Relaxed structures from a DFT study of the aqueous cleavage of the Hf-N bond of Hf(OH)3-NH2 (a cluster model of the oxidised surface of a nitride of Hf) by acid hydrolysis with H3O⁺; 3 further explicit waters, hydrolysis

They can include metastable forms and fragments. Learned potentials proposed many of the starting structures.

The reactants' complex (14 H, 1 Hf, 1 N and 7 O atoms, charge +1, singlet), relaxed in B3LYP-D4 in a continuum of water:
23
pbc="F F F"
O 0.765 1.408 1.194
Hf -0.978 0.548 0.549
O -2.074 2.106 0.158
O -1.823 -0.013 2.271
N -2.522 -0.833 -0.621
O 2.075 -1.108 -1.162
O 3.245 0.55 0.572
O 0.135 -1.449 0.638
O -0.017 0.513 -1.526
H 0.796 2.362 1.357
H -2.648 2.821 -0.132
H -1.579 -0.763 2.83
H -2.659 -0.562 -1.599
H -3.446 -0.797 -0.18
H 2.686 -0.538 -0.618
H 2.62 -1.688 -1.713
H 0.911 -1.542 0.024
H 2.353 0.918 0.828
H 3.737 1.302 0.21
H 0.415 -1.769 1.51
H -2.241 -1.817 -0.628
H -0.538 0.419 -2.339
H 0.787 -0.065 -1.621

The products' complex (14 H, 1 Hf, 1 N and 7 O atoms, charge +1, singlet), relaxed in B3LYP-D4 in a continuum of water:
23
pbc="F F F"
O 0.293 -2.027 -0.089
Hf 1.747 -0.587 -0.048
O 3.023 -0.51 1.517
O 2.952 -1.389 -1.357
N -2.375 -1.458 0.076
O -1.994 1.244 0.83
O 1.362 1.15 -1.053
O 0.374 0.282 1.547
O -0.95 2.503 -1.279
H 0.428 -2.788 -0.674
H 3.945 -0.78 1.398
H 3.569 -1.777 -1.983
H -2.848 -2.033 0.782
H -1.354 -1.734 0.003
H -2.489 1.808 1.443
H -2.421 -0.454 0.35
H -1.715 1.819 0.064
H 1.865 1.304 -1.867
H -0.066 2.046 -1.21
H 0.781 0.861 2.21
H -0.526 0.667 1.336
H -2.841 -1.593 -0.828
H -0.76 3.447 -1.168
